Relaxed surfaces of LaAsO4 (I41/a)

Miller indices refer to the conventional cell with roughly a = 5.2 Å, c = 11.8 Å. A slab's termination, or an adsorbate's site, needn't be the most stable one. Unless it was free, the lattice is the bulk crystal's, which may come from another functional.

A (001) slab (4 As, 4 La and 16 O atoms), relaxed in r2SCAN+rVV10:
24
Lattice="5.1745 0 0 0 5.1745 0 0 0 26.3339" pbc="T T F"
O 0.816 0.107 7.862
O 4.359 2.48 7.862
As 0 1.294 8.732
La 2.587 3.881 8.758
O 3.935 0.532 9.65
O 1.239 2.056 9.65
O 3.901 3.194 10.788
O 1.273 4.568 10.788
La 2.587 1.294 11.691
As 0 3.881 11.679
O 0.67 2.62 12.591
O 4.505 5.142 12.591
O 3.257 2.62 13.743
O 1.918 5.142 13.743
La 0 1.294 14.643
As 2.587 3.881 14.655
O 1.314 3.194 15.546
O 3.861 4.568 15.546
O 1.348 0.532 16.684
O 3.826 2.056 16.684
As 2.587 1.294 17.602
La 0 3.881 17.575
O 3.403 0.107 18.472
O 1.772 2.48 18.472

A (112) slab (8 As, 8 La and 32 O atoms), relaxed in r2SCAN+rVV10:
48
Lattice="6.9549 0 0 0 7.3178 0 0 0 27.9119" pbc="T T F"
O 1.043 4.16 7.955
O 6.674 6.826 8.057
O 5.371 2.012 8.518
O 4.391 4.67 8.688
As 0.848 5.662 8.673
O 2.186 6.756 8.743
La 0.833 1.725 8.836
As 4.491 3.173 9.387
La 4.624 6.877 9.448
O 2.971 2.438 9.697
O 0.185 5.299 10.188
O 6.562 0.732 10.664
O 5.135 3.259 10.963
O 2.863 0.335 11.46
O 4.806 6.007 11.729
As 6.782 0.974 12.321
La 6.75 4.642 12.349
O 2.355 4.933 12.288
O 0.839 2.344 12.359
La 3.269 2.617 12.407
As 3.294 6.342 12.438
O 5.34 1.397 13.105
O 0.445 6.939 13.112
O 4.79 4.152 13.86
O 3.345 6.825 14.052
O 2.794 2.262 14.807
O 0.735 4.038 14.8
La 4.866 1.042 15.505
As 4.841 4.635 15.474
O 0.341 1.315 15.553
As 1.353 2.685 15.591
O 5.779 6.043 15.624
La 1.385 6.335 15.563
O 3.329 4.97 16.183
O 5.272 3.324 16.452
O 3 0.4 16.949
O 1.573 2.927 17.247
O 0.996 5.677 17.724
O 5.164 1.221 18.215
As 3.644 0.486 18.525
La 3.511 4.1 18.464
La 0.347 1.934 19.076
O 5.949 4.221 19.169
As 0.332 5.315 19.239
O 3.743 6.306 19.224
O 2.764 1.646 19.394
O 1.461 4.151 19.855
O 0.137 6.816 19.957

A (001) slab (6 As, 6 La and 24 O atoms), relaxed in r2SCAN+rVV10 with the first 16 atoms held:
36
Lattice="5.1745 0 0 0 5.1745 0 0 0 32.2485" pbc="T T F"
O 0.673 2.618 12.599
O 4.502 5.144 12.599
O 3.26 2.618 13.735
O 1.914 5.144 13.735
La 0 1.294 14.646
As 2.587 3.881 14.646
O 1.325 3.208 15.557
O 3.85 4.554 15.557
O 1.325 0.621 16.692
O 3.85 1.966 16.692
As 2.587 1.294 17.603
La 0 3.881 17.603
O 3.26 0.031 18.514
O 1.914 2.556 18.514
O 0.673 0.031 19.649
O 4.502 2.556 19.649
O 0.817 0.108 7.866
O 4.357 2.48 7.866
As 0 1.294 8.734
La 2.587 3.881 8.764
O 3.936 0.532 9.653
O 1.238 2.055 9.653
O 3.903 3.195 10.795
O 1.271 4.566 10.795
La 2.587 1.294 11.691
As 0 3.881 11.689
As 0 1.294 20.56
La 2.587 3.881 20.557
O 3.903 0.608 21.454
O 1.271 1.979 21.454
O 3.936 3.12 22.595
O 1.238 4.642 22.595
La 2.587 1.294 23.485
As 0 3.881 23.514
O 0.817 2.695 24.383
O 4.357 5.067 24.383
